Relaxed structures: GaAs/In0.0625Ga0.9375As0.875P0.125 on GaAs(001)

Each layer is strained to the substrate's lattice, and an alloy is one quasirandom cell.

A superlattice of the two layers (As44Ga46In2P4), relaxed in r2SCAN:
96
Lattice="7.9917 0 0 0 7.9917 0 0 0 33.9032" pbc="T T T"
Ga 4.013 0.018 0.742
Ga 4.024 3.979 0.723
Ga 7.955 4.02 0.688
Ga 7.969 7.971 0.705
As 1.986 4.002 2.089
As 1.986 7.987 2.112
As 6 0.016 2.155
As 5.999 3.981 2.152
Ga 1.987 2.003 3.518
Ga 1.996 5.99 3.527
Ga 5.993 5.994 3.542
Ga 6.003 1.999 3.567
As 3.984 2 4.944
As 0.003 5.992 4.949
As 3.991 5.992 4.946
As 0.011 2 4.962
Ga 3.991 0.001 6.358
Ga 0.004 3.998 6.366
Ga 3.992 3.995 6.36
Ga 0.004 7.989 6.364
As 5.993 0 7.772
As 1.999 3.997 7.776
As 5.992 3.995 7.772
As 1.999 7.991 7.776
Ga 1.998 1.998 9.186
Ga 5.994 1.999 9.188
Ga 1.999 5.993 9.185
Ga 5.993 5.993 9.186
As 0.003 1.999 10.601
As 3.994 1.999 10.601
As 0.004 5.992 10.598
As 3.993 5.992 10.597
Ga 0.007 3.997 12.017
Ga 3.99 3.998 12.015
Ga 0.004 7.99 12.01
Ga 3.994 7.989 12.008
As 2 3.996 13.45
As 5.993 4.003 13.414
As 2 7.99 13.43
As 5.993 7.983 13.411
Ga 5.99 1.997 14.802
Ga 5.995 5.994 14.836
Ga 2.004 1.986 14.859
Ga 2 6.004 14.861
As 4.031 1.987 16.25
As 7.961 1.986 16.228
As 4.01 6.004 16.268
As 7.98 6.002 16.264
Ga 7.97 3.976 17.637
Ga 4.065 0.006 17.696
Ga 7.928 0.015 17.677
Ga 4.025 3.989 17.654
As 1.993 0.081 19
As 1.994 3.913 19
As 6.007 4.005 19.098
P 6.007 7.983 19.096
Ga 1.996 1.995 20.482
Ga 5.999 1.952 20.457
In 1.955 5.994 20.526
Ga 6.041 6.04 20.502
As 4.003 1.99 21.89
As 7.987 1.992 21.893
As 4.094 6.001 21.969
P 7.892 6.003 21.977
Ga 4.008 0.014 23.34
Ga 4.016 3.981 23.328
Ga 7.963 4.026 23.295
Ga 7.974 7.966 23.305
As 6 0.007 24.743
As 1.988 4.003 24.716
As 5.998 3.989 24.743
As 1.989 7.985 24.719
Ga 1.992 1.992 26.139
Ga 6 1.998 26.136
Ga 5.994 5.994 26.144
Ga 1.998 6 26.15
As 4.016 1.99 27.546
As 7.974 1.99 27.544
As 4.004 6.001 27.566
As 7.985 6 27.565
Ga 7.976 3.982 28.947
Ga 4.058 0.006 28.992
Ga 7.934 0.013 28.981
Ga 4.018 3.989 28.956
As 1.995 0.078 30.309
As 1.995 3.918 30.313
As 6.003 4.006 30.395
P 6.004 7.983 30.388
Ga 5.996 1.951 31.749
Ga 1.997 1.995 31.787
In 1.952 5.996 31.841
Ga 6.039 6.042 31.798
As 4.007 1.989 33.189
As 7.981 1.99 33.189
As 4.099 6.004 33.275
P 7.882 6.005 33.282
